Relaxed structures: Sc3S4

In Sc3S4, every Sc atom was replaced by Al, In or Lu. Each began in the structure of Sc3S4, and the atoms and the lattice relaxed within its symmetry.

Al3S4 (C2/m), relaxed in r2SCAN (VASP):
{"group": "C2/m", "cell": {"a": 11.754, "b": 3.491, "c": 6.095, "beta": 99.89}, "sites": [["Al", "2a", 0, 0, 0], ["Al", "4i", 0.2455, 0.5, 0.2572], ["S", "4i", 0.1267, 0.5, 0.8873], ["S", "4i", 0.1347, 0, 0.37]]}

Al3S4 (C2/m), relaxed in PBEsol (VASP):
{"group": "C2/m", "cell": {"a": 11.678, "b": 3.484, "c": 6.058, "beta": 99.98}, "sites": [["Al", "2a", 0, 0, 0], ["Al", "4i", 0.2444, 0.5, 0.2563], ["S", "4i", 0.1266, 0.5, 0.8841], ["S", "4i", 0.1321, 0, 0.3713]]}

In3S4 (C2/m), relaxed in r2SCAN (VASP):
{"group": "C2/m", "cell": {"a": 12.815, "b": 3.827, "c": 6.607, "beta": 99.93}, "sites": [["In", "2a", 0, 0, 0], ["In", "4i", 0.246, 0.5, 0.2567], ["S", "4i", 0.1285, 0.5, 0.8819], ["S", "4i", 0.1328, 0, 0.3715]]}

In3S4 (C2/m), relaxed in PBEsol (VASP):
{"group": "C2/m", "cell": {"a": 12.705, "b": 3.801, "c": 6.545, "beta": 99.76}, "sites": [["In", "2a", 0, 0, 0], ["In", "4i", 0.2439, 0.5, 0.2556], ["S", "4i", 0.1281, 0.5, 0.8796], ["S", "4i", 0.1307, 0, 0.3738]]}

Lu3S4 (C2/m), relaxed in PBEsol (VASP):
{"group": "C2/m", "cell": {"a": 12.458, "b": 3.776, "c": 6.56, "beta": 101.16}, "sites": [["Lu", "2a", 0, 0, 0], ["Lu", "4i", 0.2457, 0, 0.7429], ["S", "4i", 0.1239, 0.5, 0.8762], ["S", "4i", 0.1281, 0, 0.3674]]}

Al3S4 (C2/m), held on the lattice of Sc3S4, relaxed in r2SCAN (VASP):
{"group": "C2/m", "cell": {"a": 12.227, "b": 3.685, "c": 6.409, "beta": 101.32}, "sites": [["Al", "2a", 0, 0, 0], ["Al", "4i", 0.2426, 0.5, 0.2529], ["S", "4i", 0.1263, 0.5, 0.8969], ["S", "4i", 0.143, 0, 0.3614]]}

Al3S4 (C2/m), held on the lattice of Sc3S4, relaxed in PBEsol (VASP):
{"group": "C2/m", "cell": {"a": 12.05, "b": 3.633, "c": 6.306, "beta": 101.11}, "sites": [["Al", "2a", 0, 0, 0], ["Al", "4i", 0.2455, 0.5, 0.2536], ["S", "4i", 0.1266, 0.5, 0.8916], ["S", "4i", 0.1403, 0, 0.3623]]}
